Relaxed structures: C2/m NbAs2(10-1) on I4/mcm Ta2Si(112)

3 cells of NbAs2(10-1) on 2 of Ta2Si(112), with [101] along [1-10]; the film is strained by −0.7% and −1.5% in the plane and +0.7% along its normal. The learned potential PET-MAD placed the film on the substrate, for up to three pairs of terminations. DFT then relaxed up to 6 Å on each side of the interface, with the rest of the substrate held and the rest of the film rigid, and the same atoms of each slab alone.

The interface (48 As, 24 Nb, 24 Si and 48 Ta atoms), relaxed in r2SCAN+rVV10:
144
Lattice="0 8.7009 0 -10.0563 0 0 0 0 40.32" pbc="T T F"
Si -6.759 4.392 6.824
Si -1.731 4.392 6.824
Si -6.754 8.662 6.822
Si -1.726 8.662 6.822
Ta -9.279 0.84 7.092
Ta -4.251 0.84 7.092
Ta -9.283 3.519 7.09
Ta -4.255 3.519 7.09
Ta -5.507 6.526 7.716
Ta -0.479 6.526 7.716
Ta -6.9 2.176 8.258
Ta -1.872 2.176 8.258
Ta -8.172 5.106 9.046
Ta -3.144 5.106 9.046
Ta -8.171 7.946 9.041
Ta -3.143 7.946 9.041
Si -5.672 0.031 9.083
Si -0.644 0.031 9.083
Si -5.673 4.323 9.083
Si -0.645 4.323 9.083
Ta -9.326 2.176 9.801
Ta -4.298 2.176 9.801
Ta -5.72 6.528 10.517
Ta -0.692 6.528 10.517
Ta -6.917 0.787 11.228
Ta -1.889 0.787 11.228
Ta -6.918 3.562 11.226
Ta -1.89 3.562 11.226
Si -9.436 4.359 11.228
Si -4.408 4.359 11.228
Si -9.434 8.694 11.227
Si -4.406 8.694 11.227
Ta -8.169 6.526 11.924
Ta -3.14 6.526 11.924
Ta -9.472 2.175 12.679
Ta -4.444 2.175 12.679
Si -8.188 0 13.392
Si -3.16 0 13.392
Si -8.188 4.351 13.392
Si -3.16 4.351 13.392
Ta -5.674 5.104 13.392
Ta -0.646 5.104 13.392
Ta -5.674 7.948 13.392
Ta -0.646 7.948 13.392
Ta -6.895 2.175 14.123
Ta -1.868 2.18 14.138
Ta -8.237 6.522 14.847
Ta -3.185 6.526 14.91
Ta -9.456 3.586 15.543
Ta -9.469 0.733 15.561
Ta -4.441 0.727 15.578
Ta -4.44 3.622 15.574
Si -6.942 4.372 15.566
Si -1.924 4.374 15.616
Si -6.948 8.679 15.587
Si -1.912 8.678 15.61
Ta -5.642 6.54 16.3
Ta -0.589 6.532 16.326
Ta -6.958 2.179 17.029
Ta -1.952 2.159 17.028
Si -0.61 4.339 17.69
Si -5.76 4.39 17.715
Ta -8.222 5.159 17.71
Si -5.772 0.015 17.787
Ta -8.238 7.975 17.783
Ta -3.217 7.99 17.846
Si -0.672 8.695 17.789
Ta -3.184 5.112 17.918
Ta -4.41 2.173 18.229
Ta -9.377 2.112 18.308
Ta -0.942 6.453 19.26
Ta -5.491 6.564 19.296
As -8.121 3.797 19.931
As -1.361 3.772 19.945
As -4.745 4.02 19.954
As -4.632 0.216 20.065
As -8.187 0.126 20.268
As -1.323 0.147 20.291
Nb -6.419 1.996 20.929
Nb -3.052 2.013 21.02
Nb -9.792 2.043 21.163
Nb -6.47 4.853 21.717
Nb -9.756 4.958 21.699
Nb -3.064 4.95 21.651
As -1.403 6.941 21.949
As -4.828 6.841 21.974
As -8.095 6.955 22.024
As -8.094 3.145 22.835
As -4.757 3.127 22.788
As -1.411 3.237 22.853
As -6.431 0.775 23.438
As -9.785 0.726 23.494
As -3.081 0.756 23.452
As -9.763 5.746 24.177
As -3.105 5.747 24.163
As -6.431 5.75 24.162
Nb -4.762 7.721 24.63
Nb -1.405 7.694 24.642
Nb -8.101 7.715 24.656
Nb -8.109 1.964 25.236
Nb -4.757 1.964 25.236
Nb -1.405 1.964 25.236
As -9.785 3.942 25.774
As -6.433 3.942 25.774
As -3.081 3.942 25.774
As -9.785 0.222 26.421
As -6.433 0.222 26.421
As -3.081 0.222 26.421
As -8.109 6.519 27.137
As -4.757 6.519 27.137
As -1.405 6.519 27.137
As -8.109 2.799 27.783
As -4.757 2.799 27.783
As -1.405 2.799 27.783
Nb -9.785 4.776 28.321
Nb -6.433 4.776 28.321
Nb -3.081 4.776 28.321
Nb -9.788 7.757 28.914
Nb -6.436 7.757 28.914
Nb -3.083 7.757 28.914
As -8.111 1.037 29.416
As -4.759 1.037 29.416
As -1.407 1.037 29.416
As -8.111 6.025 30.066
As -4.759 6.025 30.066
As -1.407 6.025 30.066
As -9.789 3.608 30.732
As -6.437 3.608 30.732
As -3.085 3.608 30.732
As -9.785 8.549 31.553
As -6.433 8.549 31.553
As -3.08 8.549 31.553
Nb -8.112 1.899 31.923
Nb -4.76 1.899 31.923
Nb -1.407 1.899 31.923
Nb -8.116 4.853 32.466
Nb -4.763 4.853 32.466
Nb -1.411 4.853 32.466
As -9.786 6.756 33.161
As -6.434 6.756 33.161
As -3.082 6.756 33.161
As -9.785 3.08 33.631
As -6.433 3.08 33.631
As -3.081 3.08 33.631

The strained slab of C2/m NbAs2(10-1) alone (48 As and 24 Nb atoms), relaxed in r2SCAN+rVV10:
72
Lattice="0 8.7009 0 -10.0563 0 0 0 0 26.88" pbc="T T F"
As -8.151 3.86 6.552
As -4.799 3.86 6.552
As -1.447 3.86 6.552
As -8.151 0.187 7.106
As -4.799 0.187 7.106
As -1.447 0.187 7.106
Nb -9.827 2.063 7.724
Nb -6.475 2.063 7.724
Nb -3.123 2.063 7.724
Nb -9.827 5.017 8.279
Nb -6.475 5.017 8.279
Nb -3.123 5.017 8.279
As -8.151 7.05 8.683
As -4.799 7.05 8.683
As -1.447 7.05 8.683
As -8.151 3.288 9.461
As -4.799 3.288 9.461
As -1.447 3.288 9.461
As -9.827 0.876 10.146
As -6.475 0.876 10.146
As -3.123 0.876 10.146
As -9.827 5.831 10.809
As -6.475 5.831 10.809
As -3.123 5.831 10.809
Nb -8.151 7.805 11.302
Nb -4.799 7.805 11.302
Nb -1.446 7.805 11.302
Nb -8.151 2.074 11.896
Nb -4.799 2.074 11.896
Nb -1.447 2.074 11.896
As -9.826 4.051 12.435
As -6.474 4.051 12.435
As -3.122 4.051 12.435
As -9.826 0.331 13.081
As -6.474 0.331 13.081
As -3.122 0.331 13.081
As -8.15 6.628 13.797
As -4.798 6.628 13.797
As -1.446 6.628 13.797
As -8.151 2.909 14.443
As -4.799 2.909 14.443
As -1.447 2.909 14.443
Nb -9.827 4.886 14.982
Nb -6.475 4.886 14.982
Nb -3.123 4.886 14.982
Nb -9.829 7.867 15.574
Nb -6.477 7.867 15.574
Nb -3.125 7.867 15.574
As -8.153 1.147 16.076
As -4.801 1.147 16.076
As -1.449 1.147 16.076
As -8.153 6.135 16.727
As -4.801 6.135 16.727
As -1.448 6.135 16.727
As -9.831 3.717 17.393
As -6.479 3.717 17.393
As -3.127 3.717 17.393
As -9.826 8.659 18.214
As -6.474 8.659 18.214
As -3.122 8.659 18.214
Nb -8.153 2.009 18.584
Nb -4.801 2.009 18.584
Nb -1.449 2.009 18.584
Nb -8.157 4.963 19.126
Nb -4.805 4.963 19.126
Nb -1.453 4.963 19.126
As -9.828 6.866 19.822
As -6.476 6.866 19.822
As -3.123 6.866 19.822
As -9.827 3.19 20.292
As -6.475 3.19 20.292
As -3.123 3.19 20.292

The interface (48 As, 24 Nb, 24 Si and 48 Ta atoms), relaxed in r2SCAN+rVV10:
144
Lattice="0 8.7009 0 -10.0563 0 0 0 0 40.32" pbc="T T F"
Ta -8.147 6.529 6.831
Ta -3.119 6.529 6.831
Si -6.786 0.028 6.966
Si -1.758 0.028 6.966
Si -6.787 4.323 6.966
Si -1.759 4.323 6.966
Ta -9.261 0.766 7.342
Ta -4.233 0.766 7.342
Ta -9.262 3.595 7.341
Ta -4.234 3.595 7.341
Ta -5.597 6.526 7.937
Ta -0.569 6.526 7.937
Ta -6.925 2.177 8.511
Ta -1.897 2.177 8.511
Ta -8.153 5.105 9.34
Ta -3.124 5.105 9.34
Ta -8.153 7.948 9.332
Ta -3.125 7.948 9.332
Si -5.677 0.017 9.357
Si -0.649 0.017 9.357
Si -5.676 4.337 9.359
Si -0.648 4.337 9.359
Ta -9.341 2.176 10.038
Ta -4.313 2.176 10.038
Ta -5.714 6.527 10.833
Ta -0.686 6.527 10.833
Si -9.436 0.006 11.502
Si -4.408 0.006 11.502
Ta -6.917 0.798 11.516
Ta -1.889 0.798 11.516
Ta -6.918 3.55 11.514
Ta -1.89 3.55 11.514
Si -9.438 4.347 11.505
Si -4.41 4.347 11.505
Ta -8.169 6.526 12.207
Ta -3.14 6.526 12.207
Ta -9.472 2.175 12.962
Ta -4.444 2.175 12.962
Si -8.176 4.353 13.679
Si -3.149 4.366 13.69
Ta -5.676 5.095 13.676
Ta -0.629 5.096 13.685
Ta -5.675 7.939 13.675
Ta -0.636 7.951 13.68
Si -8.181 8.69 13.686
Si -3.155 8.687 13.689
Ta -6.905 2.165 14.36
Ta -1.883 2.178 14.392
Ta -8.262 6.513 15.162
Ta -3.189 6.528 15.2
Ta -9.463 0.756 15.846
Ta -4.439 0.755 15.835
Ta -9.451 3.576 15.833
Ta -4.413 3.596 15.851
Si -6.923 4.356 15.855
Si -1.871 4.38 15.884
Si -6.939 8.664 15.873
Si -1.876 8.682 15.872
Ta -5.638 6.519 16.611
Ta -0.587 6.532 16.754
Ta -6.906 2.144 17.268
Ta -2.002 2.162 17.256
Ta -8.213 5.112 18.019
Ta -3.219 8.069 17.965
Si -0.691 4.26 18.147
Si -5.667 4.374 18.086
Ta -3.164 4.93 18.072
Ta -8.268 7.992 18.084
Si -5.713 8.656 18.147
Si -0.712 0.106 18.21
Ta -9.268 2.175 18.529
Ta -4.492 2.141 18.657
As -9.835 6.511 19.823
As -6.745 6.556 19.816
As -6.792 2.758 20.004
As -3.252 6.566 19.992
As -3.064 2.924 20.48
As -0.034 2.827 20.782
Nb -4.941 4.732 20.897
Nb -8.328 4.712 21.053
Nb -1.569 4.833 21.083
Nb -8.302 7.717 21.611
Nb -4.954 7.71 21.579
Nb -1.577 7.687 21.649
As -6.635 1.018 21.925
As -3.219 0.942 22.11
As -9.976 0.949 22.203
As -6.621 5.948 22.738
As -9.944 6.011 22.82
As -3.307 5.975 22.801
As -4.944 3.557 23.432
As -8.302 3.526 23.491
As -1.603 3.583 23.519
As -8.264 8.535 24.132
As -4.956 8.541 24.101
As -1.625 8.536 24.152
Nb -6.614 1.811 24.622
Nb -9.979 1.802 24.695
Nb -3.28 1.816 24.66
Nb -9.978 4.777 25.234
Nb -6.626 4.777 25.234
Nb -3.274 4.777 25.234
As -8.301 6.754 25.772
As -4.949 6.754 25.772
As -1.597 6.754 25.772
As -8.301 3.034 26.418
As -4.949 3.034 26.418
As -1.597 3.034 26.418
As -9.977 0.631 27.135
As -6.625 0.631 27.135
As -3.273 0.631 27.135
As -9.978 5.612 27.781
As -6.626 5.612 27.781
As -3.274 5.612 27.781
Nb -8.302 7.589 28.319
Nb -4.949 7.589 28.319
Nb -1.597 7.589 28.319
Nb -8.304 1.869 28.912
Nb -4.952 1.869 28.912
Nb -1.6 1.869 28.912
As -9.98 3.85 29.414
As -6.628 3.85 29.414
As -3.276 3.85 29.414
As -9.979 0.137 30.064
As -6.627 0.137 30.064
As -3.275 0.137 30.064
As -8.306 6.42 30.73
As -4.953 6.42 30.73
As -1.601 6.42 30.73
As -8.301 2.661 31.551
As -4.949 2.661 31.551
As -1.597 2.661 31.551
Nb -9.98 4.712 31.921
Nb -6.628 4.712 31.921
Nb -3.276 4.712 31.921
Nb -9.984 7.666 32.463
Nb -6.632 7.666 32.463
Nb -3.28 7.666 32.463
As -8.303 0.868 33.159
As -4.95 0.868 33.159
As -1.598 0.868 33.159
As -8.302 5.893 33.629
As -4.95 5.893 33.629
As -1.598 5.893 33.629

The interface (48 As, 24 Nb, 24 Si and 48 Ta atoms), relaxed in r2SCAN+rVV10:
144
Lattice="0 8.7009 0 -10.0563 0 0 0 0 40.32" pbc="T T F"
Ta -6.992 2.181 6.672
Ta -1.964 2.181 6.672
Ta -8.32 6.527 7.514
Ta -3.292 6.527 7.514
Si -6.827 4.441 7.701
Si -1.799 4.441 7.701
Si -6.828 8.615 7.69
Si -1.8 8.615 7.69
Ta -9.335 0.779 7.902
Ta -4.307 0.779 7.902
Ta -9.332 3.577 7.892
Ta -4.303 3.577 7.892
Ta -5.636 6.53 8.693
Ta -0.607 6.53 8.693
Ta -6.97 2.178 9.315
Ta -1.942 2.178 9.315
Si -5.662 0.029 10.036
Si -0.634 0.029 10.036
Si -5.659 4.324 10.034
Si -0.63 4.324 10.034
Ta -8.147 5.104 10.045
Ta -3.119 5.104 10.045
Ta -8.148 7.946 10.039
Ta -3.12 7.946 10.039
Ta -9.368 2.175 10.72
Ta -4.34 2.175 10.72
Ta -5.729 6.526 11.546
Ta -0.701 6.526 11.546
Si -9.452 0 12.209
Si -4.424 0 12.209
Ta -6.938 0.753 12.209
Ta -1.91 0.753 12.209
Ta -6.938 3.597 12.209
Ta -1.91 3.597 12.209
Si -9.452 4.351 12.209
Si -4.424 4.351 12.209
Ta -8.169 6.526 12.922
Ta -3.14 6.526 12.922
Ta -9.472 2.175 13.677
Ta -4.444 2.175 13.677
Si -8.192 4.355 14.4
Si -3.17 4.364 14.402
Ta -5.684 5.107 14.414
Ta -0.649 5.1 14.405
Ta -5.665 7.943 14.41
Ta -0.635 7.928 14.388
Si -8.174 8.691 14.385
Si -3.153 8.694 14.391
Ta -6.906 2.185 15.092
Ta -1.879 2.184 15.06
Ta -8.244 6.515 15.885
Ta -3.228 6.531 15.885
Ta -9.451 0.762 16.499
Si -1.871 8.661 16.53
Si -6.913 0.01 16.564
Ta -4.399 0.77 16.561
Ta -9.478 3.583 16.556
Ta -4.418 3.651 16.592
Si -6.943 4.334 16.611
Si -1.901 4.385 16.596
Ta -5.7 6.521 17.346
Ta -0.639 6.469 17.387
Ta -1.999 2.159 17.85
Ta -6.868 2.163 18.02
Ta -3.173 7.801 18.594
Ta -8.213 7.964 18.632
Si -0.617 0.045 18.7
Ta -8.261 5.124 18.705
Ta -3.126 5.073 18.834
Si -5.666 8.675 18.807
Si -0.606 4.157 18.892
Si -5.786 4.486 18.944
As -4.374 2.551 19.188
As -8.296 1.818 20.087
As -1.511 1.768 20.286
As -4.808 6.923 20.615
As -1.608 6.917 20.605
As -8.256 6.806 20.876
Nb -6.63 0.039 21.272
Nb -9.904 0.061 21.341
Nb -3.191 0.115 21.395
Nb -6.592 3.071 21.703
Nb -9.905 3.064 21.799
Nb -3.205 3.062 21.782
As -4.876 5.029 22.226
As -1.568 5.026 22.241
As -8.232 4.971 22.393
As -4.936 1.408 22.904
As -8.235 1.369 23.02
As -1.516 1.381 23.08
As -9.918 7.569 23.728
As -6.556 7.59 23.707
As -3.207 7.573 23.713
As -9.93 3.885 24.341
As -6.539 3.874 24.298
As -3.207 3.876 24.304
Nb -8.232 5.853 24.898
Nb -4.883 5.851 24.862
Nb -1.54 5.854 24.872
Nb -8.238 0.13 25.447
Nb -4.886 0.13 25.447
Nb -1.534 0.13 25.447
As -9.914 2.107 25.985
As -6.562 2.107 25.985
As -3.209 2.107 25.985
As -9.914 7.088 26.631
As -6.562 7.088 26.631
As -3.21 7.088 26.631
As -8.238 4.684 27.348
As -4.886 4.684 27.348
As -1.533 4.684 27.348
As -8.238 0.964 27.993
As -4.886 0.964 27.993
As -1.534 0.964 27.993
Nb -9.914 2.941 28.532
Nb -6.562 2.941 28.532
Nb -3.21 2.941 28.532
Nb -9.916 5.923 29.124
Nb -6.564 5.923 29.124
Nb -3.212 5.923 29.124
As -8.24 7.904 29.626
As -4.888 7.904 29.626
As -1.536 7.904 29.626
As -8.24 4.19 30.277
As -4.888 4.19 30.277
As -1.536 4.19 30.277
As -9.918 1.773 30.943
As -6.566 1.773 30.943
As -3.214 1.773 30.943
As -9.913 6.715 31.764
As -6.561 6.715 31.764
As -3.209 6.715 31.764
Nb -8.24 0.065 32.134
Nb -4.888 0.065 32.134
Nb -1.536 0.065 32.134
Nb -8.244 3.018 32.676
Nb -4.892 3.018 32.676
Nb -1.54 3.018 32.676
As -9.915 4.922 33.372
As -6.563 4.922 33.372
As -3.211 4.922 33.372
As -9.914 1.246 33.842
As -6.562 1.246 33.842
As -3.21 1.246 33.842
